Relaxed surfaces of Ti2Pd (I4/mmm)

Miller indices refer to the conventional cell with roughly a = 3.1 Å, c = 10.1 Å. A slab's termination, or an adsorbate's site, needn't be the most stable one. Unless it was free, the lattice is the bulk crystal's, which may come from another functional.

A (110) slab (4 Pd and 8 Ti atoms), relaxed in RPBE:
12
Lattice="4.4459 0 0 -2.2229 5.0473 0 0 0 21.3688" pbc="T T F"
Pd 0 0 7.369
Ti 2.223 1.586 7.454
Ti 0 3.461 7.454
Ti 0 1.67 9.532
Ti 2.223 3.377 9.532
Pd 2.223 0 9.617
Pd 0 0 11.752
Ti 2.223 1.67 11.837
Ti 0 3.377 11.837
Ti 0 1.586 13.915
Ti 2.223 3.461 13.915
Pd 2.223 0 14

A (110) slab with C added as an adsorbate (1 C, 8 Pd and 16 Ti atoms), relaxed in RPBE with the first 12 atoms held:
25
Lattice="2.2229 5.0473 0 -6.6688 5.0473 0 0 0 21.3688" pbc="T T F"
Pd 0 0 6.119
Pd -2.223 5.047 6.119
Ti -4.446 3.461 6.204
Ti 0 3.461 6.204
Ti -4.446 6.633 6.204
Ti 0 6.633 6.204
Ti 0 1.67 8.282
Ti -2.223 3.377 8.282
Ti -2.223 6.717 8.282
Ti -4.446 8.425 8.282
Pd -4.446 5.047 8.367
Pd 0 5.047 8.367
Pd -2.232 5.073 10.415
Pd 0.002 0.003 10.533
Ti -4.466 3.392 10.572
Ti 0.018 3.394 10.555
Ti -4.445 6.702 10.577
Ti -2.226 1.698 10.654
Ti -0.151 1.674 12.715
Ti -2.302 3.575 12.696
Pd -4.512 5.159 12.718
Ti -2.077 6.643 12.67
Ti -4.375 8.421 12.664
Pd 0.06 4.636 12.86
C -0.006 6.69 13.035

A (110) slab (8 Pd and 16 Ti atoms), relaxed in RPBE with the first 12 atoms held:
24
Lattice="2.2229 5.0473 0 -6.6688 5.0473 0 0 0 21.3688" pbc="T T F"
Pd 0 0 6.119
Pd -2.223 5.047 6.119
Ti -4.446 3.461 6.204
Ti 0 3.461 6.204
Ti -4.446 6.633 6.204
Ti 0 6.633 6.204
Ti 0 1.67 8.282
Ti -2.223 3.377 8.282
Ti -2.223 6.717 8.282
Ti -4.446 8.425 8.282
Pd -4.446 5.047 8.367
Pd 0 5.047 8.367
Pd -2.225 5.046 10.497
Pd 2.22 5.047 10.501
Ti -4.449 3.375 10.587
Ti -0.001 3.376 10.586
Ti -4.448 6.716 10.585
Ti -0.003 6.718 10.586
Ti -0.007 1.586 12.667
Ti -2.227 3.464 12.665
Ti -2.227 6.626 12.666
Ti -4.446 8.505 12.668
Pd -0.003 5.042 12.751
Pd -4.452 5.051 12.751
